Relaxed structures from a DFT study of As on Cu's site at the extrinsic stacking fault on (111) in Cu (Fm-3m)

They can include metastable forms and reference structures, such as a clean host or a free molecule. Learned potentials proposed many of the starting structures, and made any amorphous part.

A guest at one site (AsCu155), relaxed in r2SCAN:
156
Lattice="7.5852 -4.3793 0 0 8.7586 0 0 0 26.8477" pbc="T T T"
Cu 5.057 -2.92 2.054
Cu 1.264 -0.73 2.054
Cu 3.793 -0.73 2.054
Cu 6.321 -0.73 2.054
Cu 0 1.46 2.054
Cu 2.528 1.46 2.052
Cu 5.057 1.46 2.054
Cu 1.264 3.65 2.054
Cu 3.793 3.65 2.054
Cu 6.321 3.649 2.054
Cu 0 5.839 2.054
Cu 2.528 5.839 2.054
Cu 6.321 -3.65 4.115
Cu 2.528 -1.46 4.114
Cu 5.057 -1.46 4.115
Cu 1.264 0.73 4.113
Cu 3.792 0.73 4.113
Cu 6.321 0.729 4.115
Cu 0 2.92 4.114
Cu 2.528 2.919 4.113
Cu 5.057 2.92 4.114
Cu 1.264 5.109 4.115
Cu 3.792 5.109 4.115
Cu 0 7.299 4.115
Cu 3.792 -2.19 6.176
Cu 6.321 -2.189 6.176
Cu 0.002 0.001 6.174
Cu 2.528 0 6.174
Cu 5.055 0.001 6.174
Cu 1.265 2.189 6.174
Cu 3.792 2.189 6.174
Cu 6.321 2.19 6.176
Cu 0 4.379 6.176
Cu 2.528 4.377 6.174
Cu 5.057 4.379 6.176
Cu 1.265 6.569 6.176
Cu 5.057 -2.92 8.237
Cu 7.583 -2.917 8.235
Cu 3.791 -0.733 8.235
Cu 6.316 -0.727 8.232
Cu 2.528 1.46 8.233
Cu 5.059 1.463 8.235
Cu 1.261 3.65 8.235
Cu 3.796 3.65 8.235
Cu 6.326 3.653 8.232
Cu 0 5.839 8.237
Cu 2.528 5.833 8.232
Cu 1.266 8.025 8.235
Cu 5.058 -1.462 10.309
Cu 7.573 -1.453 10.296
Cu 1.248 0.72 10.28
Cu 3.809 0.72 10.28
Cu 6.323 0.73 10.309
Cu 2.528 2.938 10.28
Cu 5.069 2.927 10.296
Cu 7.584 2.918 10.309
Cu 1.263 5.111 10.309
Cu 3.794 5.111 10.309
Cu 6.319 5.109 10.309
Cu 2.528 7.285 10.296
Cu 5.057 -2.92 12.387
Cu 7.553 -2.92 12.387
Cu 3.809 -0.758 12.387
Cu 6.321 -0.73 12.387
As 2.528 1.46 12.387
Cu 5.089 1.46 12.387
Cu 6.321 3.649 12.387
Cu 1.248 3.677 12.387
Cu 3.809 3.677 12.387
Cu 0 5.839 12.387
Cu 2.528 5.839 12.387
Cu 1.248 8.001 12.387
Cu 6.319 -2.19 14.464
Cu 2.528 -0.019 14.493
Cu 5.069 -0.007 14.477
Cu 7.584 0.002 14.464
Cu 1.248 2.199 14.493
Cu 3.809 2.199 14.493
Cu 6.323 2.19 14.464
Cu 2.528 4.393 14.477
Cu 5.058 4.381 14.464
Cu 7.573 4.372 14.477
Cu 1.263 6.567 14.464
Cu 3.794 6.567 14.464
Cu 5.057 -2.92 16.536
Cu 7.583 -2.923 16.538
Cu 3.796 -0.73 16.538
Cu 6.326 -0.733 16.541
Cu 2.528 1.46 16.54
Cu 5.059 1.457 16.538
Cu 6.316 3.646 16.541
Cu 1.266 3.653 16.538
Cu 3.791 3.653 16.538
Cu 0 5.839 16.536
Cu 2.528 5.845 16.541
Cu 1.261 8.028 16.538
Cu 6.321 -3.65 18.597
Cu 2.528 -1.457 18.599
Cu 5.057 -1.46 18.597
Cu 1.265 0.73 18.599
Cu 3.792 0.73 18.599
Cu 6.321 0.73 18.597
Cu 0.002 2.918 18.599
Cu 2.528 2.919 18.599
Cu 5.055 2.918 18.599
Cu 1.265 5.109 18.597
Cu 3.792 5.109 18.597
Cu 0 7.299 18.597
Cu 3.792 -2.19 20.658
Cu 6.321 -2.189 20.658
Cu 0 0 20.659
Cu 2.528 0 20.66
Cu 5.057 0 20.659
Cu 1.264 2.189 20.66
Cu 3.792 2.189 20.66
Cu 6.321 2.19 20.658
Cu 0 4.379 20.658
Cu 2.528 4.379 20.659
Cu 5.057 4.379 20.658
Cu 1.264 6.569 20.658
Cu 5.057 -2.92 22.719
Cu 1.264 -0.73 22.719
Cu 3.793 -0.73 22.719
Cu 6.321 -0.73 22.719
Cu 0 1.46 22.719
Cu 2.528 1.46 22.721
Cu 5.057 1.46 22.719
Cu 1.264 3.65 22.719
Cu 3.793 3.65 22.719
Cu 6.321 3.649 22.719
Cu 0 5.839 22.719
Cu 2.528 5.839 22.719
Cu 6.321 -3.65 24.78
Cu 2.528 -1.461 24.781
Cu 5.057 -1.46 24.78
Cu 1.264 0.73 24.781
Cu 3.793 0.73 24.781
Cu 6.321 0.73 24.78
Cu -0.001 2.92 24.781
Cu 2.528 2.92 24.781
Cu 5.057 2.92 24.781
Cu 1.264 5.109 24.78
Cu 3.793 5.109 24.78
Cu 0 7.299 24.78
Cu 3.793 -2.19 26.841
Cu 6.321 -2.189 26.841
Cu -0.001 0 26.84
Cu 2.528 -0.001 26.84
Cu 5.057 0 26.84
Cu 1.264 2.19 26.84
Cu 3.793 2.19 26.84
Cu 6.321 2.19 26.841
Cu 0 4.379 26.841
Cu 2.528 4.38 26.84
Cu 5.057 4.379 26.841
Cu 1.264 6.569 26.841

A guest at one site (AsCu155), relaxed in r2SCAN:
156
Lattice="7.5852 -4.3793 0 0 8.7586 0 0 0 26.8477" pbc="T T T"
Cu 5.057 -2.919 2.05
Cu 1.264 -0.73 2.047
Cu 6.321 -0.73 2.05
Cu 0 1.46 2.047
Cu 2.528 1.46 2.047
Cu 5.057 1.46 2.05
Cu 3.793 3.649 2.05
Cu 0.001 5.839 2.05
Cu 2.528 5.839 2.05
Cu 3.793 -0.73 2.05
Cu 1.264 3.65 2.05
Cu 6.321 3.649 2.05
Cu 6.322 -3.649 4.11
Cu 2.527 -1.459 4.11
Cu 5.056 -1.46 4.112
Cu 1.264 0.73 4.105
Cu 3.792 0.731 4.11
Cu 6.321 0.73 4.11
Cu 0 2.918 4.11
Cu 2.528 2.918 4.11
Cu 5.057 2.92 4.112
Cu 1.264 5.109 4.112
Cu 3.793 5.109 4.11
Cu 0.001 7.299 4.11
Cu 6.317 -2.188 6.172
Cu 0 0 6.17
Cu 2.529 0 6.17
Cu 5.057 0.002 6.171
Cu 7.583 -0.001 6.171
Cu 1.264 2.19 6.17
Cu 3.796 2.192 6.172
Cu 6.323 2.188 6.171
Cu 2.53 4.379 6.171
Cu 5.056 4.381 6.171
Cu 1.264 6.565 6.172
Cu 3.791 6.568 6.171
Cu 7.568 -2.91 8.217
Cu 3.806 -0.737 8.23
Cu 6.32 -0.727 8.237
Cu 2.545 1.47 8.217
Cu 5.06 1.46 8.237
Cu 7.584 1.457 8.237
Cu 6.308 3.642 8.23
Cu 1.264 3.664 8.23
Cu 3.794 3.652 8.237
Cu 2.53 5.837 8.237
Cu 5.054 5.839 8.237
Cu 1.264 8.009 8.217
Cu 5.06 -1.461 10.32
Cu 7.569 -1.429 10.32
As 1.264 0.73 10.321
Cu 3.827 0.728 10.32
Cu 6.321 0.73 10.32
Cu 5.054 2.918 10.32
Cu 7.567 2.891 10.32
Cu 2.544 2.95 10.32
Cu 1.264 5.113 10.32
Cu 3.793 5.109 10.32
Cu 6.287 5.108 10.32
Cu 2.547 7.27 10.32
Cu 7.568 -2.91 12.419
Cu 3.805 -0.737 12.406
Cu 6.32 -0.727 12.401
Cu 2.545 1.469 12.419
Cu 5.06 1.459 12.401
Cu 7.583 1.458 12.401
Cu 6.308 3.642 12.406
Cu 1.264 3.664 12.406
Cu 3.794 3.652 12.401
Cu 2.53 5.837 12.401
Cu 5.054 5.839 12.401
Cu 1.264 8.009 12.419
Cu 6.318 -2.188 14.47
Cu -0.001 0 14.47
Cu 2.529 0 14.47
Cu 5.057 0.002 14.47
Cu 7.583 0 14.47
Cu 1.264 2.19 14.47
Cu 3.796 2.192 14.47
Cu 6.322 2.188 14.47
Cu 2.53 4.379 14.47
Cu 5.056 4.381 14.47
Cu 1.264 6.565 14.47
Cu 3.791 6.568 14.47
Cu 5.057 -2.919 16.537
Cu 1.264 -0.73 16.535
Cu 3.792 -0.729 16.534
Cu 6.321 -0.73 16.537
Cu 0 1.46 16.535
Cu 2.529 1.46 16.535
Cu 5.056 1.46 16.537
Cu 1.264 3.649 16.534
Cu 3.793 3.649 16.537
Cu 6.322 3.65 16.534
Cu 0.001 5.839 16.537
Cu 2.528 5.839 16.537
Cu 6.321 -3.649 18.595
Cu 2.528 -1.46 18.595
Cu 5.056 -1.459 18.596
Cu 1.264 0.73 18.594
Cu 3.792 0.73 18.595
Cu 6.321 0.73 18.595
Cu 0 2.919 18.595
Cu 2.528 2.919 18.595
Cu 5.058 2.92 18.596
Cu 1.264 5.108 18.596
Cu 3.793 5.109 18.595
Cu 0 7.299 18.595
Cu 3.793 -2.19 20.656
Cu 6.32 -2.189 20.655
Cu 0 0 20.655
Cu 2.528 0 20.655
Cu 5.057 0 20.656
Cu 1.264 2.19 20.655
Cu 3.793 2.19 20.655
Cu 6.321 2.19 20.656
Cu 0 4.379 20.656
Cu 2.528 4.379 20.656
Cu 5.057 4.379 20.656
Cu 1.264 6.568 20.655
Cu 5.057 -2.919 22.716
Cu 7.584 -2.919 22.716
Cu 3.792 -0.73 22.716
Cu 6.32 -0.73 22.716
Cu 2.529 1.46 22.716
Cu 5.057 1.46 22.716
Cu 1.264 3.649 22.716
Cu 3.793 3.649 22.716
Cu 6.321 3.65 22.716
Cu 0 5.839 22.716
Cu 2.528 5.839 22.716
Cu 1.264 8.028 22.716
Cu 6.321 -3.649 24.776
Cu 2.528 -1.46 24.776
Cu 5.057 -1.46 24.776
Cu 1.264 0.73 24.776
Cu 3.793 0.73 24.776
Cu 6.321 0.73 24.776
Cu 0 2.92 24.776
Cu 2.529 2.92 24.776
Cu 5.057 2.92 24.776
Cu 1.264 5.109 24.776
Cu 3.793 5.109 24.776
Cu 0 7.299 24.776
Cu 3.792 -2.19 26.837
Cu 6.32 -2.189 26.836
Cu -0.001 0 26.836
Cu 2.529 0 26.836
Cu 5.057 0 26.837
Cu 1.264 2.19 26.836
Cu 3.794 2.19 26.836
Cu 6.321 2.189 26.837
Cu 0 4.379 26.837
Cu 2.529 4.379 26.837
Cu 5.057 4.379 26.837
Cu 1.264 6.568 26.836

A guest at one site (AsCu155), relaxed in r2SCAN:
156
Lattice="7.5852 -4.3793 0 0 8.7586 0 0 0 26.8477" pbc="T T T"
Cu 5.057 -2.92 2.045
Cu 1.265 -0.73 2.045
Cu 3.792 -0.73 2.045
Cu 6.319 -0.729 2.048
Cu 0.001 1.461 2.045
Cu 2.528 1.46 2.039
Cu 5.056 1.461 2.045
Cu 1.264 3.648 2.045
Cu 3.793 3.648 2.045
Cu 6.323 3.65 2.048
Cu 0 5.839 2.045
Cu 2.528 5.837 2.048
Cu 6.32 -3.647 4.108
Cu 5.055 -1.462 4.108
Cu 7.581 -1.457 4.106
Cu 1.264 0.73 4.102
Cu 3.793 0.73 4.102
Cu 6.322 0.733 4.108
Cu 2.528 2.92 4.102
Cu 5.061 2.922 4.106
Cu 1.261 5.109 4.108
Cu 3.795 5.109 4.108
Cu 0.002 7.297 4.108
Cu 2.528 7.294 4.106
Cu 2.528 -0.02 6.149
Cu 1.247 2.2 6.149
Cu 3.81 2.2 6.149
Cu 6.319 -2.19 6.177
Cu 5.069 -0.007 6.163
Cu 7.584 0.002 6.177
Cu 6.323 2.19 6.177
Cu 2.528 4.393 6.163
Cu 5.058 4.381 6.177
Cu 7.573 4.372 6.163
Cu 1.263 6.567 6.177
Cu 3.794 6.567 6.177
Cu 5.057 -2.92 8.251
Cu 7.552 -2.919 8.251
Cu 3.809 -0.758 8.251
Cu 6.321 -0.73 8.251
As 2.528 1.46 8.259
Cu 5.089 1.46 8.251
Cu 6.321 3.649 8.251
Cu 1.248 3.678 8.251
Cu 3.809 3.678 8.251
Cu 0 5.839 8.251
Cu 2.528 5.839 8.251
Cu 1.248 8 8.251
Cu 5.058 -1.462 10.331
Cu 7.573 -1.453 10.345
Cu 6.323 0.73 10.331
Cu 5.069 2.927 10.345
Cu 7.584 2.918 10.331
Cu 1.263 5.111 10.331
Cu 3.794 5.111 10.331
Cu 6.319 5.109 10.331
Cu 2.528 7.284 10.345
Cu 1.247 0.72 10.36
Cu 3.81 0.72 10.36
Cu 2.528 2.939 10.36
Cu 5.057 -2.92 12.401
Cu 7.583 -2.917 12.403
Cu 3.791 -0.733 12.403
Cu 6.315 -0.727 12.407
Cu 2.528 1.46 12.406
Cu 5.059 1.462 12.403
Cu 1.261 3.65 12.403
Cu 3.796 3.65 12.403
Cu 6.327 3.653 12.407
Cu 0 5.839 12.401
Cu 2.528 5.833 12.407
Cu 1.265 8.025 12.403
Cu 3.792 -2.19 14.467
Cu 6.321 -2.189 14.467
Cu 0.002 0.001 14.467
Cu 2.528 0 14.468
Cu 5.055 0.001 14.467
Cu 1.264 2.19 14.468
Cu 3.793 2.19 14.468
Cu 6.321 2.19 14.467
Cu 0 4.379 14.467
Cu 2.528 4.377 14.467
Cu 5.057 4.379 14.467
Cu 1.264 6.569 14.467
Cu 5.057 -2.92 16.533
Cu 1.265 -0.731 16.533
Cu 3.792 -0.731 16.533
Cu 6.32 -0.729 16.532
Cu 0 1.46 16.533
Cu 2.528 1.46 16.531
Cu 5.057 1.46 16.533
Cu 1.263 3.649 16.533
Cu 3.793 3.649 16.533
Cu 6.322 3.65 16.532
Cu 0 5.839 16.533
Cu 2.528 5.838 16.532
Cu 6.321 -3.649 18.592
Cu 5.057 -1.46 18.592
Cu 7.584 -1.459 18.591
Cu 1.264 0.73 18.59
Cu 3.792 0.73 18.59
Cu 6.321 0.73 18.592
Cu 2.528 2.919 18.59
Cu 5.058 2.92 18.591
Cu 1.264 5.109 18.592
Cu 3.793 5.109 18.592
Cu 0 7.299 18.592
Cu 2.528 7.298 18.591
Cu 6.321 -2.189 20.652
Cu 0 0 20.652
Cu 2.528 -0.001 20.651
Cu 5.057 0 20.652
Cu 7.584 0 20.652
Cu 1.264 2.19 20.651
Cu 3.793 2.19 20.651
Cu 6.321 2.19 20.652
Cu 2.528 4.379 20.652
Cu 5.058 4.379 20.652
Cu 1.265 6.568 20.652
Cu 3.792 6.568 20.652
Cu 5.057 -2.92 22.711
Cu 1.264 -0.73 22.711
Cu 3.792 -0.73 22.711
Cu 6.321 -0.73 22.712
Cu 0 1.46 22.711
Cu 2.528 1.46 22.71
Cu 5.057 1.46 22.711
Cu 1.264 3.649 22.711
Cu 3.793 3.649 22.711
Cu 6.321 3.65 22.712
Cu 0 5.839 22.711
Cu 2.528 5.839 22.712
Cu 6.321 -3.649 24.772
Cu 5.057 -1.46 24.772
Cu 7.584 -1.459 24.772
Cu 1.264 0.73 24.771
Cu 3.793 0.73 24.771
Cu 6.321 0.73 24.772
Cu 2.528 2.919 24.771
Cu 5.058 2.92 24.772
Cu 1.264 5.109 24.772
Cu 3.793 5.109 24.772
Cu 0 7.299 24.772
Cu 2.528 7.298 24.772
Cu 6.321 -2.189 26.833
Cu 0 0 26.832
Cu 2.528 0 26.83
Cu 5.057 0 26.832
Cu 7.584 0 26.833
Cu 1.264 2.19 26.83
Cu 3.793 2.19 26.83
Cu 6.321 2.191 26.833
Cu 2.528 4.379 26.832
Cu 5.058 4.379 26.833
Cu 1.265 6.568 26.833
Cu 3.792 6.568 26.833

A guest at one site (AsCu155), relaxed in r2SCAN:
156
Lattice="7.5852 -4.3793 0 0 8.7586 0 0 0 26.8477" pbc="T T T"
Cu 5.057 -2.92 2.059
Cu 7.552 -2.92 2.059
Cu 3.809 -0.759 2.059
Cu 6.321 -0.73 2.059
As 2.528 1.46 2.059
Cu 5.09 1.46 2.059
Cu 6.321 3.649 2.059
Cu 1.248 3.678 2.059
Cu 3.809 3.678 2.059
Cu 0 5.839 2.059
Cu 2.528 5.839 2.059
Cu 1.248 8 2.059
Cu 5.058 -1.462 4.134
Cu 7.573 -1.453 4.147
Cu 6.323 0.73 4.134
Cu 5.069 2.926 4.147
Cu 7.584 2.917 4.134
Cu 1.263 5.111 4.134
Cu 3.794 5.111 4.134
Cu 6.319 5.109 4.134
Cu 2.528 7.285 4.147
Cu 1.247 0.72 4.163
Cu 3.81 0.72 4.163
Cu 2.528 2.94 4.163
Cu 3.795 -2.189 6.202
Cu 6.32 -2.192 6.202
Cu 2.528 0 6.209
Cu 5.061 -0.002 6.204
Cu 1.264 2.19 6.209
Cu 3.793 2.19 6.209
Cu 6.322 2.187 6.202
Cu 0.002 4.381 6.202
Cu 2.528 4.384 6.204
Cu 5.055 4.381 6.202
Cu 7.581 4.377 6.204
Cu 1.261 6.57 6.202
Cu 5.057 -2.92 8.264
Cu 1.264 -0.729 8.265
Cu 3.793 -0.729 8.265
Cu 6.323 -0.731 8.261
Cu 0.001 1.459 8.265
Cu 2.528 1.46 8.271
Cu 5.056 1.459 8.265
Cu 1.265 3.649 8.265
Cu 3.791 3.649 8.265
Cu 6.319 3.648 8.261
Cu 0 5.839 8.264
Cu 2.528 5.841 8.261
Cu 2.528 -1.459 10.329
Cu 5.058 -1.46 10.328
Cu 1.264 0.73 10.331
Cu 3.793 0.73 10.331
Cu 6.322 0.729 10.328
Cu 0 2.919 10.329
Cu 2.528 2.92 10.331
Cu 5.056 2.919 10.329
Cu 7.584 2.92 10.328
Cu 1.265 5.11 10.328
Cu 3.792 5.11 10.328
Cu 6.32 5.108 10.328
Cu 5.057 -2.92 12.393
Cu 7.584 -2.92 12.393
Cu 3.793 -0.731 12.393
Cu 6.321 -0.73 12.392
Cu 2.528 1.46 12.395
Cu 5.058 1.46 12.393
Cu 6.321 3.649 12.392
Cu 1.264 3.65 12.393
Cu 3.793 3.65 12.393
Cu 0 5.839 12.393
Cu 2.528 5.839 12.392
Cu 1.264 8.028 12.393
Cu 6.321 -2.189 14.456
Cu 0 0 14.456
Cu 2.528 -0.001 14.456
Cu 5.057 0 14.456
Cu 7.584 0 14.456
Cu 1.263 2.19 14.456
Cu 3.793 2.19 14.456
Cu 6.321 2.191 14.456
Cu 2.528 4.38 14.456
Cu 5.058 4.379 14.456
Cu 1.265 6.568 14.456
Cu 3.792 6.568 14.456
Cu 5.057 -2.92 16.52
Cu 1.264 -0.73 16.521
Cu 3.793 -0.73 16.521
Cu 6.321 -0.73 16.521
Cu 0 1.46 16.521
Cu 2.528 1.46 16.521
Cu 5.057 1.46 16.521
Cu 1.264 3.65 16.521
Cu 3.793 3.65 16.521
Cu 6.321 3.65 16.521
Cu 0 5.839 16.52
Cu 2.528 5.839 16.521
Cu 6.321 -3.649 18.58
Cu 5.057 -1.46 18.58
Cu 7.584 -1.459 18.58
Cu 1.264 0.73 18.58
Cu 3.793 0.73 18.58
Cu 6.321 0.73 18.58
Cu 2.528 2.92 18.58
Cu 5.058 2.92 18.58
Cu 1.264 5.109 18.58
Cu 3.793 5.109 18.58
Cu 0 7.299 18.58
Cu 2.528 7.298 18.58
Cu 6.321 -2.189 20.641
Cu 0 0 20.64
Cu 2.528 0 20.638
Cu 5.057 0 20.64
Cu 7.584 0 20.641
Cu 1.264 2.19 20.638
Cu 3.793 2.19 20.638
Cu 6.321 2.191 20.641
Cu 2.528 4.379 20.64
Cu 5.058 4.379 20.641
Cu 1.265 6.568 20.641
Cu 3.792 6.568 20.641
Cu 5.057 -2.92 22.7
Cu 1.265 -0.73 22.699
Cu 3.792 -0.73 22.699
Cu 6.319 -0.729 22.703
Cu 0.001 1.461 22.699
Cu 2.528 1.46 22.694
Cu 5.056 1.461 22.699
Cu 1.264 3.649 22.699
Cu 3.793 3.649 22.699
Cu 6.323 3.65 22.703
Cu 0 5.839 22.7
Cu 2.528 5.837 22.703
Cu 6.32 -3.647 24.763
Cu 5.055 -1.462 24.763
Cu 7.581 -1.457 24.761
Cu 1.264 0.73 24.756
Cu 3.793 0.73 24.756
Cu 6.322 0.733 24.763
Cu 2.528 2.92 24.756
Cu 5.061 2.922 24.761
Cu 1.261 5.109 24.763
Cu 3.795 5.109 24.763
Cu 0.002 7.297 24.763
Cu 2.528 7.294 24.761
Cu 6.319 -2.19 26.831
Cu 2.528 -0.02 26.803
Cu 5.069 -0.007 26.818
Cu 7.584 0.002 26.831
Cu 1.247 2.2 26.803
Cu 3.81 2.2 26.803
Cu 6.323 2.19 26.831
Cu 2.528 4.393 26.818
Cu 5.058 4.381 26.831
Cu 7.573 4.372 26.818
Cu 1.263 6.567 26.831
Cu 3.794 6.567 26.831

A guest at one site (AsCu155), relaxed in r2SCAN:
156
Lattice="7.5852 -4.3793 0 0 8.7586 0 0 0 26.8477" pbc="T T T"
Cu 5.045 -2.913 2.083
Cu 1.282 -0.74 2.099
Cu 3.795 -0.73 2.07
Cu 6.32 -0.728 2.07
Cu 0 1.48 2.099
Cu 2.54 1.467 2.083
Cu 5.056 1.458 2.07
Cu 3.79 3.649 2.07
Cu 6.304 3.639 2.099
Cu 1.265 3.651 2.07
Cu 0 5.825 2.083
Cu 2.53 5.837 2.07
Cu 6.321 -3.649 4.145
Cu 2.533 -1.462 4.14
Cu 5.059 -1.458 4.138
Cu 1.265 0.73 4.145
Cu 3.793 0.727 4.138
Cu 6.318 0.731 4.138
Cu 0 2.924 4.14
Cu 2.526 2.922 4.138
Cu 5.052 2.917 4.14
Cu 1.267 5.11 4.138
Cu 3.792 5.106 4.138
Cu 0 7.298 4.145
Cu 3.794 -2.191 6.198
Cu 6.322 -2.19 6.202
Cu 0 0 6.208
Cu 2.528 -0.001 6.202
Cu 5.057 0 6.201
Cu 1.263 2.19 6.202
Cu 3.791 2.189 6.198
Cu 6.32 2.191 6.202
Cu 0 4.381 6.198
Cu 2.528 4.379 6.201
Cu 5.057 4.378 6.202
Cu 1.265 6.57 6.202
Cu 5.057 -2.92 8.26
Cu 1.265 -0.73 8.262
Cu 3.793 -0.731 8.259
Cu 6.322 -0.729 8.259
Cu 0 1.46 8.262
Cu 2.528 1.46 8.26
Cu 5.056 1.46 8.259
Cu 3.792 3.648 8.259
Cu 6.321 3.649 8.262
Cu 1.263 3.65 8.259
Cu 0 5.839 8.26
Cu 2.529 5.839 8.259
Cu 6.321 -3.65 10.326
Cu 2.53 -1.46 10.326
Cu 5.057 -1.46 10.325
Cu 1.264 0.73 10.326
Cu 3.792 0.729 10.325
Cu 6.321 0.73 10.325
Cu 0 2.921 10.326
Cu 2.528 2.92 10.325
Cu 5.056 2.919 10.326
Cu 1.265 5.11 10.325
Cu 3.793 5.109 10.325
Cu 0 7.299 10.326
Cu 5.056 -2.919 12.388
Cu 1.265 -0.73 12.389
Cu 3.793 -0.731 12.389
Cu 6.321 -0.729 12.389
Cu 0 1.461 12.389
Cu 2.529 1.46 12.388
Cu 5.056 1.46 12.389
Cu 3.792 3.649 12.389
Cu 6.32 3.649 12.389
Cu 1.264 3.65 12.389
Cu 0 5.838 12.388
Cu 2.529 5.839 12.389
Cu 3.792 -2.189 14.452
Cu 6.32 -2.19 14.452
Cu 0 0 14.451
Cu 2.529 0.001 14.452
Cu 5.057 0 14.451
Cu 1.265 2.19 14.452
Cu 3.793 2.19 14.452
Cu 6.321 2.189 14.452
Cu 0 4.379 14.452
Cu 2.528 4.379 14.451
Cu 5.056 4.38 14.452
Cu 1.264 6.568 14.452
Cu 5.056 -2.919 16.517
Cu 1.264 -0.73 16.516
Cu 3.793 -0.73 16.517
Cu 6.321 -0.73 16.517
Cu 0 1.46 16.516
Cu 2.529 1.46 16.517
Cu 5.057 1.46 16.517
Cu 1.264 3.65 16.517
Cu 3.792 3.65 16.517
Cu 6.321 3.649 16.516
Cu 0 5.838 16.517
Cu 2.528 5.839 16.517
Cu 6.321 -3.649 18.574
Cu 2.528 -1.46 18.576
Cu 5.056 -1.46 18.577
Cu 1.264 0.73 18.574
Cu 3.793 0.731 18.577
Cu 6.322 0.729 18.577
Cu 0 2.919 18.576
Cu 2.529 2.919 18.577
Cu 5.057 2.92 18.576
Cu 1.264 5.108 18.577
Cu 3.792 5.11 18.577
Cu 0 7.298 18.574
Cu 3.791 -2.189 20.639
Cu 6.32 -2.191 20.635
Cu 0 0 20.63
Cu 2.528 0.001 20.635
Cu 5.057 0 20.636
Cu 1.265 2.189 20.635
Cu 3.794 2.191 20.639
Cu 6.322 2.19 20.635
Cu 0 4.377 20.639
Cu 2.528 4.379 20.636
Cu 5.057 4.38 20.635
Cu 1.263 6.569 20.635
Cu 5.052 -2.917 22.697
Cu 1.265 -0.73 22.692
Cu 3.793 -0.727 22.699
Cu 6.318 -0.731 22.699
Cu 0 1.46 22.692
Cu 2.533 1.462 22.697
Cu 5.059 1.458 22.699
Cu 1.267 3.649 22.699
Cu 6.321 3.649 22.692
Cu 3.792 3.652 22.699
Cu 0 5.834 22.697
Cu 2.526 5.837 22.699
Cu 6.303 -3.639 24.738
Cu 1.282 0.74 24.738
Cu 0 7.279 24.738
Cu 2.54 -1.467 24.754
Cu 5.056 -1.458 24.767
Cu 3.795 0.73 24.767
Cu 6.32 0.728 24.767
Cu 0 2.933 24.754
Cu 2.53 2.922 24.767
Cu 5.045 2.913 24.754
Cu 1.265 5.107 24.767
Cu 3.79 5.109 24.767
Cu 3.793 -2.19 26.842
Cu 6.304 -2.161 26.842
As 0 0 26.842
Cu 2.561 0 26.842
Cu 5.057 0 26.843
Cu 1.281 2.218 26.842
Cu 3.793 2.19 26.842
Cu 6.304 2.161 26.842
Cu 0 4.379 26.842
Cu 2.528 4.379 26.843
Cu 5.024 4.379 26.842
Cu 1.281 6.54 26.842
